Relaxed structures from a DFT study of these cases:
- an O vacancy with added 2 H near the interface of amorphous HfO2 on amorphous In3GaZn2O8
- an O vacancy near the interface of amorphous HfO2 on amorphous In3GaZn2O8

They can include metastable forms and reference structures, such as a clean host or a free molecule. Learned potentials proposed many of the starting structures, and made any amorphous part.

A periodic cell (Ga10H2Hf40In30O159Zn20, charge +2), relaxed in r2SCAN:
261
Lattice="11 0 0 0 11 0 0 0 26.6804" pbc="T T T"
O 4.323 5.703 0.34
In 1.715 9.236 0.278
O 5.051 10.984 0.525
Ga 0.837 4.061 0.744
O 3.46 8.229 0.74
In 9.622 1.813 0.941
O 10.517 5.378 0.924
Zn 5.036 1.86 1.055
O 0.385 7.774 1.141
O 6.972 5.272 1.434
Zn 6.897 7.373 1.428
O 7.428 9.611 1.471
O 8.845 7.309 1.591
In 9.62 9.358 1.806
O 0.545 2.6 1.901
O 0.708 10.19 1.936
In 1.857 0.946 2.022
O 1.919 4.995 2.048
In 4.851 9.476 1.967
In 3.648 6.464 2.125
Zn 7.217 0.399 2.211
In 8.858 5.25 2.329
O 3.539 2.172 2.387
Ga 0.719 6.433 2.406
O 9.232 0.384 2.471
O 6.359 2.233 2.534
Zn 5.891 4.09 2.46
O 9.104 3.185 2.759
O 5.379 7.577 2.776
O 3.144 10.408 2.96
O 2.109 7.299 3.311
Zn 3.005 3.761 3.367
O 4.574 4.987 3.504
O 5.825 10.671 3.525
Zn 4.333 0.89 3.738
O 10.511 5.866 3.682
In 1.574 9.22 3.727
Zn 7.722 2.39 3.95
In 10.953 3.442 3.942
O 10.282 9.072 3.918
O 0.708 1.321 4.198
O 7.886 5.626 4.233
In 9.99 0.142 4.487
In 5.781 6.555 4.661
In 9.258 7.359 4.703
O 1.836 3.805 4.93
O 8.045 0.673 4.951
O 7.293 8.059 4.95
In 6.682 9.936 5.311
O 3.584 1.464 5.375
O 9.785 3.677 5.646
O 7.058 3.074 5.665
O 3.871 6.878 5.743
Ga 8.069 4.645 5.836
O 1.897 9.187 5.789
In 1.605 1.525 6.114
In 2.619 5.255 6.261
O 4.76 9.751 6.31
O 6.293 5.458 6.361
O 10.767 0.16 6.477
Ga 3.43 8.46 6.542
O 9.91 8.003 6.584
Ga 4.276 0.484 6.766
Zn 5.481 3.569 6.843
In 7.658 1.423 6.945
Zn 0.325 9.271 6.897
O 7.502 10.346 7.211
O 5.597 1.563 7.408
O 8.796 5.41 7.414
O 0.96 5.626 7.43
O 3.796 4.165 7.532
In 10.521 4.059 7.646
O 2.751 0.508 7.775
O 0.867 2.402 7.914
Ga 9.107 7.149 7.952
O 9.077 2.354 8.097
Zn 6.467 6.022 8.157
O 3.034 8.174 8.37
In 10.428 0.692 8.493
O 6.368 4.044 8.788
O 7.515 7.581 8.8
O 0.606 9.847 8.799
Zn 1.28 6.637 9.009
In 7.067 9.703 9.104
Zn 2.17 2.105 9.331
In 2.727 10.068 9.33
Zn 5.438 1.274 9.393
O 10.273 7.133 9.41
In 4.385 4.43 9.579
O 4.935 10.352 9.62
O 7.306 1.086 9.689
In 8.017 3.328 9.768
O 10.015 4.313 9.781
O 5.341 6.385 9.785
O 9.133 9.946 9.767
O 4.041 2.423 9.896
O 2.671 5.641 10.098
Ga 10.687 8.916 10.182
In 3.689 7.452 10.367
O 10.478 1.198 10.483
O 1.339 7.918 10.623
O 2.33 0.528 10.715
Ga 9.72 5.93 10.844
In 6.955 7.071 11.094
In 8.587 0.499 11.213
O 1.688 3.032 11.154
O 7.95 5.243 11.191
O 6.678 9.127 11.162
In 10.642 3.063 11.521
H 9.073 7.417 11.548
O 3.505 9.086 11.589
Ga 5.122 10.083 11.606
O 8.545 2.658 11.743
Zn 0.797 0.374 11.823
In 3.588 1.943 11.934
O 4.09 4.106 12.032
In 2.092 4.896 12.003
O 10.869 9.627 12.034
O 10.893 5.246 12.14
O 5.423 0.872 12.24
O 5.452 6.796 12.589
In 1.517 8.32 12.694
Zn 8.072 4.161 12.914
O 10.879 1.514 13.127
O 8.208 10.836 13.107
Ga 5.032 5.131 13.211
O 2.417 6.504 13.344
O 2.576 0.991 13.559
In 9.434 9.082 13.599
O 5.188 9.828 13.638
O 6.404 4.056 13.773
O 10.799 7.506 13.798
O 1.302 3.981 13.888
Zn 5.943 8.047 14.01
O 7.853 7.883 14.123
Hf 6.297 0.426 14.233
Hf 0.043 5.63 14.347
Zn 9.53 1.008 14.439
O 9.312 4.493 14.364
Zn 3.383 10.351 14.363
Hf 1.244 2.196 14.602
O 2.229 8.778 14.675
O 4.32 5.258 14.954
O 5.167 1.924 15.077
Hf 3.126 6.919 15.299
O 10.691 10.148 15.29
O 7.991 0.436 15.443
O 10.49 2.29 15.645
Zn 8.277 6.734 15.568
Hf 5.807 3.892 15.75
O 4.875 7.939 15.652
O 1.497 5.862 15.885
H 10.06 10.325 16.03
O 5.667 10.701 16.111
O 2.444 2.452 16.195
O 9.997 5.937 16.2
O 2.845 10.837 16.229
O 7.504 2.813 16.346
O 6.933 5.462 16.335
Hf 9.294 3.838 16.401
Hf 1.353 9.525 16.719
Hf 4.268 1.195 16.829
O 7.61 7.923 17.064
Hf 5.77 8.906 17.191
O 4.647 3.368 17.321
O 2.435 7.868 17.262
Hf 7.765 0.949 17.358
O 10.731 8.212 17.451
O 0.116 4.076 17.571
O 9.457 10.652 17.631
Hf 0.583 6.348 17.684
Hf 2.006 3.304 17.924
O 9.235 2.061 18.234
O 8.629 4.641 18.159
O 5.906 1.254 18.277
Hf 7.065 5.994 18.325
O 5.267 7.369 18.417
Hf 8.977 8.78 18.391
O 1.234 10.58 18.442
O 4.436 9.895 18.488
O 7.189 10.03 18.502
O 3.331 1.849 18.652
O 2.154 5.165 18.717
O 0.876 2.086 19.098
Hf 10.467 0.529 19.231
O 5.967 4.78 19.305
Hf 5.217 2.972 19.432
Hf 10.024 3.654 19.443
Hf 3.605 8.136 19.423
O 10.65 5.83 19.513
O 8.309 7.152 19.503
O 1.482 7.694 19.755
O 9.965 9.482 20.019
Hf 5.869 10.682 20.032
Hf 2.478 0.644 20.085
O 6.811 2.389 20.476
O 4.488 1.013 20.71
O 9.804 1.914 20.695
O 8.673 4.472 20.708
Hf 1.511 5.756 20.66
O 3.612 6.535 20.659
O 2.692 9.692 20.747
O 5.043 9.006 20.884
O 0.615 0.156 20.993
O 0.471 3.955 21.024
O 4.277 3.662 21.13
Hf 9.267 6.311 21.168
Hf 0.682 9.045 21.205
O 7.289 10.614 21.384
O 2.277 1.894 21.703
O 0.083 6.951 21.88
Hf 7.465 3.435 21.984
Hf 0.294 2.108 22.088
O 8.012 7.591 22.098
Hf 4.388 5.463 22.228
O 6.401 5.164 22.384
O 2.242 5.609 22.545
Hf 3.886 9.106 22.611
Hf 4.129 2.119 22.65
Hf 8.19 9.506 22.674
O 1.946 8.536 22.826
O 10.207 9.372 22.803
O 4.185 0.004 23.113
O 8.847 5.342 23.076
O 6.172 2.319 23.24
O 8.879 2.582 23.265
O 4.796 7.342 23.269
O 4.018 4.018 23.62
O 0.591 0.645 23.725
O 0.428 3.221 23.805
Hf 7.242 6.56 23.809
Hf 1.339 6.838 23.843
O 7.259 8.621 24.27
O 8.601 10.896 24.264
Hf 9.719 4.17 24.535
O 3.2 1.806 24.557
Hf 7.502 1.679 24.686
Hf 10.498 10.218 24.699
O 6.119 0.16 24.932
O 10.915 5.878 24.907
O 3.732 9.168 24.86
O 5.737 5.762 25.003
O 2.795 6.273 25.057
Hf 4.113 0.091 25.269
Hf 1.167 1.865 25.273
O 0.579 8.472 25.25
O 8.04 3.482 25.489
O 8.387 6.244 25.499
Hf 3.86 4.281 25.594
Hf 4.471 7.352 25.608
Hf 7.277 9.856 26.078
O 10.834 0.539 26.206
O 10.595 3.105 26.189
O 9.283 9.119 26.218
O 5.305 3.108 26.321
O 2.166 3.486 26.284
Zn 6.763 4.664 26.305
Hf 10.021 7.088 26.354
O 2.373 0.287 26.514
O 6.027 8.264 26.566
O 7.907 0.94 26.661

A periodic cell (Ga10H2Hf40In30O159Zn20, charge +4), relaxed in r2SCAN:
261
Lattice="11 0 0 0 11 0 0 0 26.6804" pbc="T T T"
O 4.371 5.747 0.349
In 1.735 9.254 0.261
O 5.043 0.049 0.526
Ga 0.866 4.088 0.75
O 3.49 8.278 0.751
O 10.543 5.408 0.941
In 9.668 1.845 0.956
Zn 5.074 1.913 1.069
O 0.442 7.799 1.167
Zn 6.936 7.434 1.419
O 7.022 5.341 1.455
O 7.417 9.672 1.482
O 8.884 7.367 1.619
In 9.626 9.41 1.804
In 1.925 0.973 1.912
O 0.603 2.621 1.93
O 0.714 10.241 1.918
O 1.975 5.059 2.002
In 4.885 9.54 1.961
In 3.687 6.533 2.122
Zn 7.23 0.479 2.204
O 3.578 2.205 2.415
Zn 5.892 4.162 2.427
In 8.905 5.296 2.356
Ga 0.777 6.462 2.428
O 9.242 0.42 2.473
O 6.429 2.33 2.502
O 9.174 3.247 2.827
O 5.414 7.643 2.776
O 3.136 10.444 2.96
Zn 3.034 3.826 3.312
O 2.163 7.319 3.393
O 4.619 5.068 3.53
O 5.799 10.776 3.523
O 10.553 5.932 3.695
In 1.554 9.254 3.683
Zn 4.253 0.914 3.809
Zn 7.718 2.522 3.96
In 0 3.495 4.011
O 10.306 9.127 3.953
O 0.605 1.412 4.348
O 7.961 5.67 4.305
In 9.938 0.177 4.502
In 5.914 6.596 4.604
In 9.295 7.411 4.696
O 1.891 4.029 4.849
O 8.026 0.804 4.924
O 7.347 8.168 4.881
In 6.667 10.02 5.27
O 3.465 1.435 5.453
O 7.117 3.203 5.728
O 9.862 3.872 5.739
O 1.81 9.257 5.786
Ga 8.141 4.744 5.968
O 4.095 7.002 5.962
In 1.518 1.189 6.214
In 2.672 5.383 6.178
O 6.423 5.636 6.429
O 4.774 9.832 6.368
Ga 3.373 8.612 6.523
O 10.662 0.009 6.567
O 9.819 7.813 6.706
Ga 4.276 0.558 6.848
In 7.674 1.513 6.933
Zn 5.614 3.741 6.953
Zn 0.232 9.119 6.963
O 7.537 10.444 7.123
O 5.587 1.685 7.375
O 1.095 5.676 7.505
In 10.709 4.076 7.648
O 4.037 4.668 7.577
O 2.744 0.36 7.85
O 8.748 5.271 7.752
Zn 5.397 6.602 7.75
O 0.852 2.291 7.921
Ga 8.697 7.127 7.956
O 9.083 2.369 8.181
O 2.984 8.111 8.302
O 7.027 7.774 8.479
In 10.309 0.596 8.56
O 0.559 9.652 8.904
Zn 1.694 6.744 8.969
In 6.919 9.87 8.987
O 6.287 3.739 9.053
Zn 5.604 1.747 9.392
Zn 2.083 1.907 9.353
In 2.745 9.893 9.397
In 8.236 3.778 9.598
O 7.182 0.867 9.676
In 4.348 4.431 9.661
O 9.023 10.063 9.74
O 4.884 10.205 9.707
O 3.912 2.411 9.833
O 10.349 4.358 9.788
O 5.274 6.39 9.771
O 9.283 7.353 9.77
Ga 10.419 8.896 10.195
O 2.724 5.701 10.293
O 10.496 1.15 10.549
In 7.093 6.996 10.629
O 2.283 0.414 10.74
Ga 10.194 5.961 10.735
O 0.615 7.362 10.68
In 8.52 0.682 11.201
O 1.686 2.939 11.225
In 3.959 7.117 11.232
O 8.325 5.501 11.315
O 6.659 9 11.261
O 8.527 2.813 11.544
O 3.235 8.998 11.514
In 10.649 2.988 11.609
Ga 4.98 10.118 11.573
Zn 0.76 0.3 11.912
In 3.538 1.882 11.887
H 7.282 9.436 11.917
O 4.139 4.063 12.024
In 2.101 4.767 12.094
O 10.775 9.53 12.068
O 5.363 0.865 12.232
O 10.937 5.137 12.283
O 5.611 6.688 12.512
In 1.388 8.239 12.621
Zn 8.135 4.223 12.875
O 7.927 10.623 12.879
O 2.654 6.563 13.128
H 9.905 7.102 13.127
O 10.804 1.469 13.225
Ga 5.107 5.035 13.233
O 2.557 0.876 13.502
O 5.124 9.742 13.513
O 10.628 7.329 13.735
O 6.494 3.999 13.755
In 9.413 9.394 13.908
O 1.394 3.858 13.962
Zn 6.053 8.012 13.952
O 7.985 7.893 14.07
Hf 6.249 0.387 14.191
Zn 3.335 10.236 14.34
O 9.357 4.258 14.399
Hf 0.036 5.354 14.442
O 2.162 8.659 14.579
Hf 1.341 2.046 14.668
Zn 9.752 0.945 14.849
O 4.352 5.237 14.927
O 5.154 1.897 15.047
O 10.862 10.214 15.175
O 8.023 0.318 15.33
Hf 3.148 6.945 15.302
Zn 8.295 6.733 15.586
O 4.917 7.925 15.556
Hf 5.837 3.841 15.744
O 10.671 2.307 15.811
O 1.502 5.84 15.82
O 5.652 10.657 16.031
O 2.789 10.842 16.143
O 2.54 2.476 16.205
O 9.981 5.865 16.185
O 7.513 2.705 16.291
O 6.994 5.393 16.315
Hf 9.259 3.771 16.505
Hf 1.221 9.572 16.662
Hf 4.259 1.164 16.826
O 7.601 7.902 17.026
O 2.398 7.863 17.162
Hf 5.757 8.884 17.171
Hf 7.766 0.883 17.322
O 4.743 3.328 17.324
O 10.695 8.186 17.394
O 0.118 4.114 17.609
Hf 0.617 6.358 17.692
O 9.419 10.657 17.672
Hf 1.986 3.303 17.932
O 9.22 2.082 18.187
O 8.604 4.628 18.197
O 5.927 1.211 18.257
Hf 7.042 5.988 18.325
O 5.231 7.344 18.355
Hf 8.971 8.771 18.378
O 4.417 9.897 18.424
O 1.189 10.605 18.393
O 7.152 9.977 18.451
O 3.334 1.846 18.633
O 2.179 5.164 18.7
O 0.873 2.09 19.101
Hf 10.456 0.531 19.228
O 5.958 4.789 19.326
Hf 5.236 2.96 19.436
Hf 3.593 8.143 19.41
Hf 10.032 3.667 19.477
O 10.656 5.856 19.503
O 8.279 7.147 19.486
O 1.491 7.692 19.694
O 9.977 9.449 20
Hf 5.866 10.673 20.01
Hf 2.473 0.658 20.081
O 6.834 2.398 20.461
O 4.496 1.018 20.685
O 9.806 1.931 20.688
O 8.697 4.495 20.737
Hf 1.525 5.768 20.664
O 3.612 6.548 20.651
O 2.682 9.699 20.714
O 5.027 9.005 20.841
O 0.607 0.159 20.979
O 0.494 3.967 21.013
O 4.297 3.666 21.131
Hf 9.273 6.347 21.167
Hf 0.683 9.049 21.197
O 7.307 10.61 21.331
O 2.283 1.897 21.696
O 0.106 6.973 21.859
Hf 7.464 3.447 21.982
Hf 0.299 2.115 22.091
O 8.019 7.628 22.087
Hf 4.411 5.477 22.225
O 6.426 5.188 22.389
O 2.257 5.625 22.546
Hf 4.144 2.134 22.649
Hf 3.894 9.119 22.604
Hf 8.204 9.539 22.666
O 1.958 8.554 22.816
O 10.22 9.397 22.795
O 4.218 0.016 23.097
O 8.888 5.402 23.086
O 6.184 2.331 23.237
O 8.89 2.619 23.263
O 4.804 7.367 23.256
O 4.043 4.041 23.625
O 0.602 0.669 23.711
O 0.439 3.246 23.797
Hf 7.277 6.593 23.814
Hf 1.368 6.856 23.852
O 7.287 8.653 24.268
O 8.62 10.93 24.259
O 3.214 1.816 24.541
Hf 9.737 4.21 24.538
Hf 7.523 1.719 24.695
Hf 10.513 10.248 24.696
O 6.144 0.191 24.939
O 10.951 5.901 24.925
O 3.741 9.192 24.855
O 5.77 5.806 25.003
O 2.824 6.3 25.067
Hf 4.138 0.115 25.258
Hf 1.183 1.904 25.254
O 0.593 8.494 25.252
O 8.058 3.528 25.485
O 8.422 6.286 25.514
Hf 3.885 4.323 25.601
Hf 4.504 7.388 25.607
Hf 7.309 9.895 26.076
O 10.858 0.579 26.194
O 10.623 3.144 26.201
O 9.311 9.158 26.236
O 5.334 3.163 26.334
O 2.2 3.497 26.291
Zn 6.797 4.719 26.32
Hf 10.059 7.114 26.374
O 2.39 0.307 26.5
O 6.052 8.312 26.56
O 7.942 0.982 26.664

A periodic cell (Ga10H2Hf40In30O159Zn20, charge +4), relaxed in r2SCAN:
261
Lattice="11 0 0 0 11 0 0 0 26.6804" pbc="T T T"
O 4.374 5.75 0.34
In 1.741 9.262 0.262
O 5.064 0.034 0.517
Ga 0.865 4.093 0.748
O 3.493 8.277 0.747
In 9.656 1.85 0.94
O 10.55 5.417 0.935
Zn 5.073 1.898 1.058
O 0.441 7.804 1.164
O 7.019 5.334 1.44
Zn 6.935 7.425 1.413
O 7.427 9.672 1.484
O 8.883 7.366 1.606
In 9.636 9.41 1.796
In 1.916 0.98 1.936
O 0.599 2.63 1.922
O 0.724 10.24 1.919
O 1.972 5.054 2.013
In 4.885 9.534 1.959
In 3.684 6.527 2.111
Zn 7.239 0.458 2.235
In 8.906 5.298 2.334
O 3.58 2.207 2.41
Zn 5.893 4.143 2.404
Ga 0.776 6.465 2.428
O 9.259 0.423 2.46
O 6.42 2.304 2.495
O 9.169 3.244 2.784
O 5.415 7.636 2.777
O 3.148 10.448 2.957
Zn 3.036 3.824 3.326
O 2.168 7.32 3.381
O 4.619 5.056 3.502
O 5.803 10.75 3.539
O 10.554 5.923 3.696
In 1.571 9.254 3.683
Zn 4.274 0.92 3.795
Zn 7.74 2.506 3.921
O 10.311 9.122 3.937
In 0.001 3.483 3.985
O 0.664 1.391 4.3
O 7.956 5.668 4.263
In 9.98 0.178 4.486
In 5.896 6.566 4.589
In 9.303 7.408 4.696
O 8.039 0.755 4.875
O 1.889 3.981 4.874
O 7.339 8.126 4.931
In 6.67 9.983 5.284
O 3.505 1.466 5.444
O 7.089 3.18 5.669
O 9.843 3.748 5.702
O 1.839 9.228 5.774
Ga 8.139 4.72 5.895
O 4.083 6.958 6.017
In 1.539 1.326 6.203
In 2.649 5.325 6.237
O 6.383 5.579 6.388
O 4.777 9.817 6.379
O 10.717 0.067 6.545
Ga 3.38 8.585 6.539
O 9.833 7.924 6.674
Ga 4.283 0.555 6.827
In 7.685 1.508 6.834
Zn 0.273 9.172 6.934
Zn 5.633 3.717 6.975
O 7.561 10.459 7.14
O 5.621 1.637 7.426
O 8.818 5.363 7.531
O 1.058 5.647 7.542
O 3.986 4.517 7.578
In 10.598 4.096 7.68
Zn 5.46 6.609 7.716
O 2.75 0.403 7.839
O 0.849 2.351 7.948
Ga 8.724 7.157 7.886
O 9.109 2.313 8.084
O 2.963 8.138 8.331
O 7.042 7.801 8.427
In 10.352 0.602 8.553
O 0.54 9.685 8.896
O 6.347 3.896 8.998
Zn 1.67 6.73 8.987
In 7 9.9 9.013
Zn 5.478 1.431 9.415
Zn 2.095 1.974 9.368
In 2.745 9.93 9.379
In 4.397 4.404 9.644
In 8.107 3.245 9.686
O 5.271 6.411 9.721
O 9.258 7.315 9.719
O 4.968 10.39 9.688
O 7.292 1.062 9.793
O 10.033 4.339 9.847
O 9.013 10.052 9.795
O 3.944 2.401 9.867
Ga 10.429 8.857 10.168
O 2.746 5.667 10.27
O 10.449 1.197 10.542
In 7.108 6.951 10.531
O 2.301 0.433 10.73
O 0.589 7.334 10.654
Ga 10.081 5.967 10.833
O 1.662 2.925 11.222
In 3.953 7.102 11.2
O 6.628 8.979 11.221
In 8.589 0.585 11.352
O 3.305 9.018 11.436
In 10.62 3.016 11.648
Ga 4.983 10.103 11.583
O 8.493 2.781 11.733
O 8.375 5.919 11.787
Zn 0.786 0.336 11.892
In 3.554 1.891 11.912
H 7.255 9.363 11.909
O 4.136 4.036 12.036
O 10.841 9.558 11.99
In 2.1 4.758 12.082
O 10.967 5.097 12.249
O 5.386 0.845 12.258
O 5.567 6.66 12.501
In 1.368 8.18 12.618
Zn 8.112 4.288 12.949
O 7.995 10.416 12.956
O 2.692 6.56 13.089
O 10.792 1.432 13.221
H 8.105 7.037 13.245
Ga 5.061 5.026 13.259
O 2.561 0.918 13.52
O 5.121 9.72 13.513
O 10.7 7.368 13.714
O 6.468 4.041 13.822
In 9.581 9.158 13.788
Zn 5.894 7.956 13.941
O 1.364 3.923 13.97
O 7.909 7.655 13.999
Hf 6.234 0.381 14.236
Zn 3.318 10.264 14.334
O 9.356 4.32 14.436
Hf -0.001 5.511 14.401
O 2.212 8.668 14.544
Hf 1.302 2.115 14.642
Zn 9.771 0.801 14.876
O 4.299 5.233 14.942
O 5.162 1.9 15.094
O 10.819 10.122 15.179
Hf 3.129 6.955 15.303
O 7.96 0.438 15.357
O 4.916 7.899 15.6
Zn 8.269 6.654 15.708
O 10.643 2.244 15.799
Hf 5.798 3.867 15.8
O 1.485 5.876 15.812
O 5.58 10.62 16.008
O 2.512 2.445 16.2
O 9.986 5.898 16.208
O 2.776 10.818 16.155
O 7.501 2.803 16.36
O 6.843 5.484 16.388
Hf 9.325 3.762 16.485
Hf 1.213 9.569 16.678
Hf 4.218 1.142 16.829
O 7.636 8.003 16.951
O 2.393 7.874 17.17
Hf 5.763 8.898 17.186
Hf 7.766 0.955 17.345
O 4.644 3.382 17.362
O 10.701 8.2 17.428
O 0.15 4.115 17.592
Hf 0.625 6.372 17.689
O 9.414 10.699 17.671
Hf 2.028 3.317 17.928
O 5.904 1.234 18.228
O 9.242 2.118 18.194
O 8.621 4.664 18.158
Hf 7.025 5.98 18.384
O 5.265 7.368 18.396
Hf 8.973 8.808 18.374
O 4.415 9.913 18.435
O 1.183 10.615 18.401
O 7.146 10.012 18.46
O 3.327 1.822 18.634
O 2.184 5.184 18.704
O 0.889 2.118 19.108
Hf 10.462 0.56 19.227
Hf 5.212 2.947 19.445
O 5.973 4.768 19.381
Hf 3.599 8.165 19.428
Hf 10.045 3.699 19.466
O 10.663 5.866 19.5
O 8.285 7.183 19.475
O 1.499 7.71 19.708
O 9.976 9.48 20.001
Hf 5.87 10.694 20.02
Hf 2.465 0.67 20.098
O 6.831 2.365 20.44
O 4.493 1.038 20.69
O 9.802 1.961 20.684
O 8.677 4.52 20.705
Hf 1.531 5.784 20.664
O 3.625 6.561 20.654
O 2.682 9.715 20.725
O 5.029 9.028 20.853
O 0.601 0.179 20.987
O 0.485 3.991 21.023
O 4.286 3.671 21.134
Hf 9.279 6.361 21.162
Hf 0.679 9.065 21.199
O 7.303 10.62 21.346
O 2.278 1.914 21.708
O 0.108 6.986 21.856
Hf 7.469 3.436 21.951
Hf 0.29 2.136 22.095
O 8.014 7.632 22.079
Hf 4.42 5.486 22.227
O 6.434 5.179 22.388
O 2.265 5.637 22.545
Hf 3.892 9.129 22.613
Hf 4.139 2.147 22.656
Hf 8.204 9.54 22.67
O 1.957 8.566 22.82
O 10.221 9.398 22.796
O 4.205 0.029 23.1
O 8.905 5.413 23.069
O 6.188 2.336 23.218
O 8.895 2.629 23.243
O 4.807 7.372 23.255
O 4.048 4.051 23.625
O 0.599 0.681 23.713
O 0.441 3.258 23.802
Hf 7.286 6.59 23.807
Hf 1.372 6.865 23.851
O 7.292 8.65 24.271
O 8.624 10.936 24.251
Hf 9.736 4.224 24.534
O 3.217 1.831 24.55
Hf 7.527 1.718 24.677
Hf 10.516 10.254 24.695
O 6.143 0.196 24.924
O 10.957 5.908 24.923
O 3.748 9.198 24.853
O 5.777 5.812 24.997
O 2.828 6.308 25.065
Hf 4.139 0.122 25.258
Hf 1.182 1.91 25.258
O 0.597 8.502 25.253
O 8.057 3.525 25.471
O 8.436 6.271 25.502
Hf 3.881 4.325 25.601
Hf 4.511 7.39 25.601
Hf 7.304 9.905 26.079
O 10.861 0.581 26.195
O 10.619 3.15 26.196
O 9.309 9.162 26.23
O 5.329 3.166 26.338
O 2.196 3.508 26.289
Zn 6.795 4.712 26.307
Hf 10.063 7.122 26.367
O 2.398 0.315 26.506
O 7.941 0.981 26.645
O 6.053 8.315 26.565
